Relaxed surfaces of Ti19Ge2S36 (P-3m1)

Miller indices refer to the conventional cell with roughly a = 10.3 Å, c = 12.3 Å. A slab's termination, or an adsorbate's site, needn't be the most stable one. Unless it was free, the lattice is the bulk crystal's, which may come from another functional.

A (10-11) slab (4 Ge, 72 S and 38 Ti atoms), relaxed in r2SCAN:
114
Lattice="10.278 0 0 5.139 15.1511 0 0 0 28.3098" pbc="T T F"
S 3.56 2.019 7.044
S 6.718 2.019 7.044
S 10.278 2.127 7.122
S 8.427 13.935 7.282
S 12.129 13.935 7.282
S 5.139 14.029 7.35
Ti 5.139 0.174 7.476
Ti 1.642 0.589 7.651
Ti 8.636 0.589 7.651
S 5.139 9.015 8.487
Ge 5.139 2.871 8.63
S 8.497 5.835 8.824
S 12.059 5.835 8.824
S 8.621 9.162 8.811
S 11.935 9.162 8.811
S 5.139 5.837 8.884
Ti 10.278 7.408 9.089
Ti 3.457 7.561 9.149
Ti 6.821 7.561 9.149
S 6.844 12.139 9.723
S 13.712 12.139 9.723
S 10.278 12.162 9.702
S 5.139 0.44 9.75
Ti 5.139 13.802 9.811
Ti 8.491 13.821 9.83
Ti 12.065 13.821 9.83
S 1.719 0.526 9.915
S 8.559 0.526 9.915
Ti 10.278 9.813 10.446
S 3.444 3.987 11.254
S 6.834 3.987 11.254
S 10.278 4.033 11.262
Ti 8.485 5.679 11.331
Ti 12.071 5.679 11.331
Ti 5.139 5.702 11.373
S 3.44 7.502 11.41
S 6.838 7.502 11.41
S 10.278 7.498 11.382
Ge 10.278 1.626 12.034
S 5.139 10.48 12.134
S 8.575 10.458 12.156
S 11.981 10.458 12.156
Ti 6.835 12.225 12.153
Ti 10.278 12.229 12.187
Ti 13.721 12.225 12.153
S 5.139 13.963 12.202
S 8.556 13.963 12.181
S 12 13.963 12.181
S 1.698 2.337 13.709
S 5.139 2.302 13.694
S 8.58 2.337 13.709
Ti 3.477 4.047 13.699
Ti 6.8 4.047 13.699
S 5.139 5.788 13.743
S 8.531 5.802 13.698
S 12.024 5.802 13.698
Ti 10.278 4.178 13.819
Ti 5.139 10.436 14.491
S 3.392 8.813 14.612
S 6.885 8.813 14.612
S 10.278 8.827 14.567
Ti 8.616 10.568 14.611
Ti 11.939 10.568 14.611
S 6.837 12.278 14.601
S 10.278 12.312 14.616
S 13.718 12.278 14.601
S 3.417 0.652 16.129
S 6.861 0.652 16.129
S 10.278 0.652 16.108
Ti 5.139 2.386 16.122
Ti 1.696 2.39 16.157
Ti 8.582 2.39 16.157
S 10.278 4.135 16.175
S 3.436 4.157 16.154
S 6.842 4.157 16.154
Ge 5.139 12.988 16.276
S 5.139 7.117 16.928
S 8.579 7.113 16.9
S 11.977 7.113 16.9
Ti 10.278 8.913 16.937
Ti 3.346 8.936 16.978
Ti 6.932 8.936 16.978
S 5.139 10.581 17.048
S 8.583 10.628 17.056
S 11.973 10.628 17.056
Ti 5.139 4.802 17.864
S 6.858 14.089 18.395
S 13.698 14.089 18.395
Ti 3.352 0.794 18.48
Ti 6.926 0.794 18.48
Ti 10.278 0.813 18.498
S 1.705 2.476 18.587
S 5.139 2.453 18.608
S 8.573 2.476 18.587
S 10.278 14.175 18.56
Ti 8.596 7.053 19.161
Ti 11.96 7.053 19.161
Ti 5.139 7.207 19.221
S 10.278 8.778 19.426
S 3.482 5.453 19.498
S 6.796 5.453 19.498
S 3.358 8.78 19.486
S 6.92 8.78 19.486
Ge 10.278 11.743 19.68
S 10.278 5.6 19.822
Ti 6.781 14.026 20.659
Ti 13.775 14.026 20.659
Ti 10.278 14.441 20.834
S 10.278 0.586 20.96
S 3.288 0.679 21.028
S 6.99 0.679 21.028
S 5.139 12.488 21.188
S 8.698 12.596 21.266
S 11.857 12.596 21.266

A (10-12) slab (6 Ge, 108 S and 57 Ti atoms), relaxed in r2SCAN with the first 89 atoms held:
171
Lattice="10.278 0 0 0 21.6157 0 0 0 30.8253" pbc="T T F"
S 0 12.659 11.653
S 3.448 12.666 11.704
S 6.83 12.666 11.704
S 1.748 2.052 11.927
S 8.53 2.052 11.927
Ge 0 15.218 11.901
S 5.139 2.033 11.965
S 1.71 6.975 12.133
S 5.139 7.021 12.132
S 8.568 6.975 12.133
S 0 17.941 12.411
S 3.415 17.956 12.399
S 6.863 17.956 12.399
Ti 3.436 8.66 12.735
Ti 6.842 8.66 12.735
Ti 0 8.634 12.802
Ti 1.703 19.535 13.041
Ti 8.575 19.535 13.041
Ti 5.139 19.561 12.975
S 1.724 10.239 13.378
S 8.554 10.239 13.378
S 5.139 10.254 13.366
S 0 21.174 13.645
S 3.429 21.22 13.643
S 6.849 21.22 13.643
S 0 4.546 13.812
S 3.391 4.527 13.849
S 6.887 4.527 13.849
Ge 5.139 12.976 13.876
S 1.691 15.529 14.072
S 5.139 15.535 14.123
S 8.587 15.529 14.072
Ti 5.139 6.055 14.288
Ti 1.667 6.136 14.474
Ti 8.611 6.136 14.474
Ti 3.37 17.157 14.679
Ti 6.908 17.157 14.679
Ti 0 17.197 14.774
S 3.435 7.759 15.028
S 6.843 7.759 15.028
S 0 7.78 15.071
S 1.727 18.782 15.316
S 5.139 18.781 15.323
S 8.55 18.782 15.316
Ti 5.139 21.24 15.413
S 1.727 2.082 15.509
S 5.139 2.083 15.502
S 8.55 2.082 15.509
S 0 13.084 15.754
S 3.435 13.105 15.797
S 6.843 13.105 15.797
Ti 0 3.666 16.051
Ti 3.37 3.707 16.146
Ti 6.908 3.707 16.146
Ti 1.667 14.728 16.352
Ti 8.611 14.728 16.352
Ti 5.139 14.809 16.537
S 5.139 5.329 16.702
S 1.691 5.335 16.753
S 8.587 5.335 16.753
Ge 5.139 7.888 16.949
S 0 16.318 17.014
S 3.391 16.337 16.976
S 6.887 16.337 16.976
S 0 21.306 17.18
S 3.429 21.26 17.182
S 6.849 21.26 17.182
S 1.724 10.625 17.448
S 8.554 10.625 17.448
S 5.139 10.61 17.46
Ti 1.703 1.329 17.784
Ti 8.575 1.329 17.784
Ti 5.139 1.303 17.851
Ti 0 12.23 18.023
Ti 3.436 12.204 18.09
Ti 6.842 12.204 18.09
S 0 2.923 18.414
S 3.415 2.908 18.426
S 6.863 2.908 18.426
S 5.139 13.843 18.694
S 1.71 13.889 18.692
S 8.568 13.889 18.692
Ge 0 5.645 18.925
S 1.748 18.812 18.898
S 5.139 18.831 18.86
S 8.53 18.812 18.898
S 3.448 8.198 19.121
S 6.83 8.198 19.121
S 0 8.204 19.172
S 1.779 3.799 7.389
S 5.139 3.758 7.44
S 8.499 3.799 7.389
Ti 0 5.18 8.197
S 5.139 6.899 8.183
Ti 3.476 5.29 8.288
Ti 6.802 5.29 8.288
S 1.659 6.91 8.559
S 8.619 6.91 8.559
S 1.79 11.961 8.737
S 8.488 11.961 8.737
S 5.139 11.934 8.789
S 0 1.233 9.02
S 3.435 1.196 8.999
S 6.842 1.196 8.999
Ge 0 20.423 9.017
S 5.139 15.1 9.407
Ti 0 13.314 9.468
Ti 3.448 13.522 9.597
Ti 6.83 13.522 9.597
Ti 1.817 2.775 9.666
Ti 5.139 2.773 9.67
Ti 8.461 2.775 9.666
S 1.619 15.078 9.85
S 8.659 15.078 9.85
Ti 0 6.96 10.315
S 0 4.447 10.365
S 3.449 4.444 10.388
S 6.829 4.444 10.388
S 0 9.426 10.427
S 3.408 9.386 10.426
S 6.87 9.386 10.426
S 1.704 20.405 10.713
S 5.139 20.404 10.697
S 8.574 20.405 10.713
Ti 5.139 10.949 10.964
Ti 1.768 10.958 11.089
Ti 8.51 10.958 11.089
Ti 3.492 0.441 11.297
Ti 6.786 0.441 11.297
Ti 0 0.489 11.483
Ti 0 20.375 19.343
Ti 3.492 20.423 19.528
Ti 6.786 20.423 19.528
Ti 1.768 9.906 19.736
Ti 8.51 9.906 19.736
Ti 5.139 9.915 19.862
S 1.704 0.459 20.112
S 5.139 0.46 20.129
S 8.574 0.459 20.112
S 0 11.438 20.399
S 3.408 11.477 20.399
S 6.87 11.477 20.399
S 3.449 16.419 20.438
S 6.829 16.419 20.438
Ti 0 13.904 20.51
S 0 16.417 20.46
S 1.619 5.786 20.975
S 8.659 5.786 20.975
Ti 3.448 7.342 21.228
Ti 6.83 7.342 21.228
Ti 1.817 18.089 21.159
Ti 5.139 18.091 21.155
Ti 8.461 18.089 21.159
S 5.139 5.764 21.419
Ti 0 7.549 21.357
Ge 0 0.441 21.809
S 0 19.631 21.805
S 3.435 19.667 21.826
S 6.842 19.667 21.826
S 5.139 8.929 22.037
S 1.79 8.903 22.088
S 8.488 8.903 22.088
S 1.659 13.953 22.266
S 8.619 13.953 22.266
Ti 3.476 15.574 22.538
Ti 6.802 15.574 22.538
S 5.139 13.964 22.643
Ti 0 15.684 22.629
S 1.779 17.065 23.436
S 5.139 17.106 23.386
S 8.499 17.065 23.436

A (11-20) slab (6 Ge, 108 S and 57 Ti atoms, net moment 3.3 μB), relaxed in r2SCAN:
171
Lattice="12.2608 0 0 0 17.8019 0 0 0 31.8084" pbc="T T F"
S 1.947 3.958 7.145
S 10.313 13.844 7.145
S 3.859 7.898 7.179
S 8.401 9.904 7.179
Ti 2.889 5.924 7.794
Ti 9.372 11.878 7.794
S 1.518 0.963 9.023
S 8.312 6.805 8.973
S 3.949 10.997 8.973
S 10.743 16.838 9.023
Ti 2.642 3.028 9.224
S 4.308 4.878 9.21
S 1.449 6.939 9.209
Ti 3.09 8.774 9.231
Ti 9.171 9.028 9.231
S 10.812 10.863 9.209
S 7.953 12.924 9.21
Ti 9.618 14.774 9.224
Ge 6.678 5.887 10.497
Ge 5.583 11.915 10.497
S 8.233 4.082 10.554
S 4.027 13.72 10.554
Ti 0 0 10.695
S 10.758 1.895 10.72
S 4.248 2.002 10.677
S 10.779 8.019 10.735
S 1.482 9.783 10.735
S 8.013 15.8 10.677
S 1.503 15.907 10.72
Ti 2.772 0.137 10.932
S 1.387 3.982 10.862
S 4.389 7.881 10.862
S 7.872 9.921 10.862
S 10.874 13.82 10.862
Ti 9.489 17.665 10.932
Ti 2.857 5.914 10.993
Ti 9.404 11.888 10.993
Ti 9.522 6.081 11.052
Ti 2.739 11.721 11.052
S 7.936 0.966 12.386
Ti 9.367 2.869 12.385
Ti 2.893 14.933 12.385
S 4.325 16.836 12.386
S 1.399 1.027 12.537
S 4.393 4.939 12.518
S 10.821 4.898 12.523
S 7.97 6.936 12.515
S 4.291 10.865 12.515
S 1.44 12.904 12.523
S 7.868 12.863 12.518
S 10.862 16.775 12.537
Ti 2.932 3.052 12.553
S 1.429 6.921 12.567
Ti 2.886 8.775 12.587
Ti 9.375 9.027 12.587
S 10.832 10.881 12.567
Ti 9.329 14.75 12.553
S 4.35 1.989 14.197
S 10.759 1.96 14.16
S 7.947 3.902 14.168
S 1.478 3.965 14.197
Ti 2.933 5.927 14.214
S 4.377 7.905 14.207
S 10.802 7.913 14.209
S 1.459 9.889 14.209
S 7.884 9.897 14.207
Ti 9.328 11.875 14.214
S 10.783 13.837 14.197
S 4.314 13.9 14.168
S 1.502 15.842 14.16
S 7.911 15.813 14.197
Ti 9.324 0.03 14.253
Ti 9.352 5.845 14.307
Ti 2.909 11.956 14.307
Ti 2.936 17.772 14.253
S 1.498 0.962 15.904
S 7.876 0.997 15.904
Ti 9.452 2.914 15.904
Ti 2.806 2.968 15.904
Ge 6.091 2.993 15.904
S 4.356 4.932 15.904
S 10.827 4.898 15.904
S 1.451 6.918 15.904
S 7.919 6.901 15.904
Ti 0 8.901 15.904
Ti 2.958 8.879 15.904
Ti 9.303 8.923 15.904
S 4.342 10.901 15.904
S 10.81 10.884 15.904
S 1.434 12.904 15.904
S 7.904 12.87 15.904
Ge 6.169 14.809 15.904
Ti 9.455 14.834 15.904
Ti 2.809 14.888 15.904
S 4.385 16.805 15.904
S 10.763 16.84 15.904
Ti 9.352 5.845 17.502
Ti 2.909 11.956 17.502
Ti 9.324 0.03 17.556
S 4.35 1.989 17.612
S 10.759 1.96 17.649
S 7.947 3.902 17.641
S 1.478 3.965 17.611
Ti 2.933 5.927 17.594
S 4.377 7.905 17.602
S 10.802 7.913 17.599
S 1.459 9.889 17.599
S 7.884 9.897 17.602
Ti 9.328 11.875 17.594
S 10.783 13.837 17.611
S 4.314 13.9 17.641
S 1.502 15.842 17.649
S 7.911 15.813 17.612
Ti 2.936 17.772 17.556
S 1.429 6.921 19.241
Ti 2.886 8.775 19.221
Ti 9.375 9.027 19.221
S 10.832 10.881 19.241
S 1.399 1.027 19.272
Ti 2.932 3.052 19.255
S 4.393 4.939 19.29
S 10.821 4.898 19.285
S 7.97 6.936 19.294
S 4.291 10.865 19.294
S 1.44 12.904 19.285
S 7.868 12.863 19.29
Ti 9.329 14.75 19.255
S 10.862 16.775 19.272
S 7.936 0.966 19.422
Ti 9.367 2.869 19.423
Ti 2.893 14.933 19.423
S 4.325 16.836 19.422
Ti 2.857 5.914 20.815
Ti 9.522 6.081 20.757
Ti 2.739 11.721 20.757
Ti 9.404 11.888 20.815
Ti 2.772 0.137 20.877
S 1.387 3.982 20.947
S 4.389 7.881 20.947
S 7.872 9.921 20.947
S 10.874 13.82 20.947
Ti 9.489 17.665 20.877
Ti 0 0 21.114
S 10.758 1.895 21.088
S 4.248 2.002 21.132
S 10.779 8.019 21.074
S 1.482 9.783 21.074
S 8.013 15.8 21.132
S 1.503 15.907 21.088
S 8.233 4.082 21.254
Ge 6.678 5.887 21.311
Ge 5.583 11.915 21.311
S 4.027 13.72 21.254
Ti 2.642 3.028 22.585
S 4.308 4.878 22.599
S 1.449 6.939 22.599
Ti 3.09 8.774 22.578
Ti 9.171 9.028 22.578
S 10.812 10.863 22.599
S 7.953 12.924 22.599
Ti 9.618 14.774 22.585
S 1.518 0.963 22.785
S 8.312 6.805 22.836
S 3.949 10.997 22.836
S 10.743 16.838 22.785
Ti 2.889 5.924 24.015
Ti 9.372 11.878 24.015
S 3.859 7.898 24.63
S 8.401 9.904 24.63
S 1.947 3.958 24.664
S 10.313 13.844 24.664

A (10-10) slab (4 Ge, 72 S and 38 Ti atoms, net moment 2.5 μB), relaxed in r2SCAN:
114
Lattice="10.278 0 0 0 12.2608 0 0 0 31.5537" pbc="T T F"
S 1.716 10.216 7.128
S 8.562 10.216 7.128
S 5.139 3.731 7.153
S 1.599 3.911 7.218
S 8.679 3.911 7.218
S 5.139 10.43 7.197
Ge 0 5.512 7.978
Ti 0 9.456 8.499
Ti 3.459 9.486 8.456
Ti 6.819 9.486 8.456
Ti 3.43 3.032 8.55
Ti 6.848 3.032 8.55
Ti 0 2.711 8.662
S 1.813 1.414 9.336
S 8.465 1.414 9.336
S 5.139 7.932 9.319
S 5.139 1.443 9.37
S 1.742 7.934 9.38
S 8.536 7.934 9.38
S 0 4.355 10.296
S 3.43 4.387 10.355
S 6.848 4.387 10.355
S 0 10.735 10.392
S 3.406 10.801 10.378
S 6.872 10.801 10.378
Ti 5.139 0.015 11.369
Ti 1.711 2.877 11.368
Ti 5.139 2.908 11.423
Ti 8.567 2.877 11.368
Ti 1.703 9.242 11.404
Ti 5.139 9.237 11.401
Ti 8.575 9.242 11.404
S 3.424 1.428 12.342
S 6.854 1.428 12.342
S 0 1.466 12.304
S 0 7.863 12.368
S 3.431 7.863 12.352
S 6.847 7.863 12.352
S 1.698 4.318 13.299
S 8.58 4.318 13.299
S 5.139 4.365 13.31
S 1.719 10.748 13.294
S 8.559 10.748 13.294
S 5.139 10.765 13.305
Ti 0 2.746 14.336
Ti 3.456 2.927 14.293
Ti 6.822 2.927 14.293
Ge 0 6.018 14.3
Ti 3.347 9.323 14.311
Ti 6.931 9.323 14.311
Ti 0 9.436 14.357
S 1.744 1.487 15.303
S 5.139 1.476 15.262
S 8.534 1.487 15.303
S 1.686 7.895 15.294
S 8.592 7.895 15.294
S 5.139 7.953 15.304
S 0 4.308 16.25
S 3.453 4.366 16.259
S 6.825 4.366 16.259
S 0 10.785 16.292
S 3.395 10.774 16.251
S 6.883 10.774 16.251
Ti 5.139 2.824 17.197
Ti 1.792 2.938 17.243
Ti 8.486 2.938 17.243
Ti 5.139 9.515 17.218
Ge 5.139 6.242 17.254
Ti 1.683 9.334 17.261
Ti 8.595 9.334 17.261
S 0 1.496 18.249
S 0 7.896 18.243
S 3.42 1.513 18.259
S 6.858 1.513 18.259
S 3.441 7.943 18.255
S 6.837 7.943 18.255
S 1.708 4.398 19.201
S 5.139 4.398 19.186
S 8.57 4.398 19.201
S 1.715 10.833 19.212
S 5.139 10.795 19.25
S 8.563 10.833 19.212
Ti 0 9.353 20.13
Ti 0 3.024 20.152
Ti 3.436 3.019 20.15
Ti 6.842 3.019 20.15
Ti 3.428 9.383 20.186
Ti 6.85 9.383 20.186
Ti 0 12.246 20.184
S 1.733 1.46 21.176
S 5.139 1.526 21.162
S 8.545 1.46 21.176
S 1.709 7.874 21.198
S 8.569 7.874 21.198
S 5.139 7.906 21.258
S 0 4.329 22.234
S 3.397 4.327 22.174
S 6.881 4.327 22.174
S 0 10.818 22.183
S 3.326 10.847 22.217
S 6.952 10.847 22.217
Ti 5.139 9.55 22.892
Ti 1.709 9.229 23.003
Ti 8.569 9.229 23.003
Ti 1.68 2.775 23.098
Ti 5.139 2.805 23.055
Ti 8.598 2.775 23.098
Ge 5.139 6.749 23.576
S 3.54 8.35 24.336
S 6.738 8.35 24.336
S 0 1.831 24.356
S 3.423 2.045 24.425
S 6.855 2.045 24.425
S 0 8.53 24.401

A (20-21) slab (6 Ge, 108 S and 57 Ti atoms, net moment 4.7 μB), relaxed in r2SCAN with the first 63 atoms held:
171
Lattice="10.278 0 0 5.139 26.0872 0 0 0 27.3304" pbc="T T F"
S 6.849 18.97 11.533
S 13.707 18.97 11.533
S 10.278 18.933 11.561
S 5.139 22.067 11.608
S 8.55 22.07 11.614
S 12.005 22.07 11.614
Ti 5.139 17.23 11.952
Ti 8.575 17.248 12.021
Ti 11.981 17.248 12.021
S 5.139 11.893 12.132
S 8.574 11.851 12.11
S 11.982 11.851 12.11
Ge 5.139 0.868 12.326
S 3.415 15.589 12.415
S 6.863 15.589 12.415
S 10.278 15.584 12.434
Ti 10.278 10.034 12.496
Ti 3.472 10.208 12.6
Ti 6.806 10.208 12.6
S 3.391 5.404 12.898
S 6.887 5.404 12.898
S 10.278 5.41 12.94
S 1.748 8.535 13.026
S 5.139 8.529 12.984
S 8.53 8.535 13.026
Ti 5.139 20.013 12.962
Ti 1.667 3.731 13.324
Ti 8.611 3.731 13.324
Ti 5.139 3.906 13.428
S 6.863 24.437 13.509
S 10.278 24.442 13.491
S 13.693 24.437 13.509
Ge 10.278 13.072 13.599
S 10.278 2.046 13.792
S 3.435 2.088 13.815
S 6.843 2.088 13.815
Ti 8.575 22.778 13.903
Ti 11.981 22.778 13.903
Ti 5.139 22.796 13.972
S 5.139 17.959 14.317
S 8.55 17.956 14.311
S 12.005 17.956 14.311
S 6.849 21.057 14.391
S 10.278 21.093 14.363
S 13.707 21.057 14.391
Ti 3.37 16.263 14.735
Ti 6.908 16.263 14.735
Ti 10.278 16.351 14.789
S 10.278 10.844 14.883
S 3.448 10.879 14.921
S 6.83 10.879 14.921
S 5.139 14.62 15.225
S 8.587 14.585 15.187
S 11.969 14.585 15.187
Ti 5.139 9.113 15.319
Ti 8.509 9.201 15.372
Ti 12.047 9.201 15.372
S 1.71 4.407 15.717
S 5.139 4.371 15.745
S 8.568 4.407 15.717
S 3.412 7.508 15.797
S 6.866 7.508 15.797
S 10.278 7.505 15.791
S 10.278 7.248 7.066
S 3.503 7.449 7.318
S 6.775 7.449 7.318
S 6.724 26.063 7.585
S 13.832 26.063 7.585
S 5.139 0.127 7.663
Ti 5.139 5.749 8.025
Ti 1.667 5.979 8.061
Ti 8.611 5.979 8.061
S 3.332 4.213 8.166
S 6.946 4.213 8.166
S 10.278 4.248 8.221
S 8.542 19.501 8.317
S 12.014 19.501 8.317
Ge 10.278 15.196 8.384
S 5.139 19.695 8.501
Ti 5.139 24.445 8.562
Ti 8.637 24.879 8.598
Ti 11.919 24.879 8.598
Ge 10.278 1.272 8.82
Ti 5.139 8.283 8.819
S 6.981 23.057 8.796
S 13.575 23.057 8.796
S 10.278 23.154 8.798
S 3.421 12.662 8.916
S 6.857 12.662 8.916
S 10.278 12.908 9.229
Ti 6.788 18.318 9.294
Ti 13.767 18.318 9.294
Ti 10.278 18.4 9.322
S 8.611 16.514 9.589
S 11.945 16.514 9.589
S 5.139 16.582 9.554
Ti 5.139 11.437 9.891
Ti 8.515 11.383 9.88
Ti 12.041 11.383 9.88
S 10.278 9.722 10.031
S 3.456 9.609 10.107
S 6.822 9.609 10.107
S 5.139 6.421 10.251
S 1.702 6.481 10.264
S 8.576 6.481 10.264
Ti 3.321 4.664 10.629
Ti 6.957 4.664 10.629
Ti 10.278 4.729 10.674
S 5.139 25.391 10.661
S 8.554 25.493 10.791
S 12.002 25.493 10.791
S 1.686 3.014 10.993
S 8.592 3.014 10.993
S 5.139 3.08 11.021
Ti 6.909 23.716 11.243
Ti 10.278 23.656 11.204
Ti 13.647 23.716 11.243
Ti 3.415 2.736 16.109
Ti 6.863 2.736 16.109
Ti 10.278 2.713 16.072
S 8.579 23.412 16.282
S 11.977 23.412 16.282
S 5.139 23.467 16.3
S 1.715 0.941 16.476
S 8.563 0.941 16.476
S 5.139 1.023 16.51
Ti 10.278 21.704 16.631
Ti 6.837 21.826 16.745
Ti 13.719 21.826 16.745
Ge 5.139 12.548 17.038
Ti 10.278 5.44 17.242
S 6.952 16.918 17.167
S 10.278 16.874 17.18
S 13.604 16.918 17.167
S 5.139 20.076 17.152
S 8.553 20.064 17.181
S 12.002 20.064 17.181
Ti 8.633 15.142 17.399
Ti 11.923 15.142 17.399
Ti 5.139 15.482 17.379
S 5.139 9.772 17.711
S 8.524 9.762 17.822
S 12.032 9.762 17.822
Ti 3.433 8.047 18.005
Ti 6.845 8.047 18.005
Ti 10.278 8.12 17.997
Ge 10.278 24.804 18.185
S 10.278 13.814 18.336
S 3.545 13.856 18.297
S 6.733 13.856 18.297
S 3.35 3.283 18.547
S 6.928 3.283 18.547
S 10.278 3.289 18.5
S 1.673 6.499 18.647
S 8.605 6.499 18.647
Ti 1.736 1.476 18.677
Ti 8.542 1.476 18.677
Ti 5.139 1.772 18.67
S 5.139 6.909 19.102
S 6.835 22.416 19.075
S 10.278 22.444 19.102
S 13.721 22.416 19.075
Ti 5.139 20.659 19.366
Ti 8.506 20.668 19.398
Ti 12.049 20.668 19.398
S 3.525 0.135 19.508
S 6.753 0.135 19.508
S 10.278 0.317 19.677
S 6.842 19.407 20.326
S 13.714 19.407 20.326
S 10.278 19.602 20.438
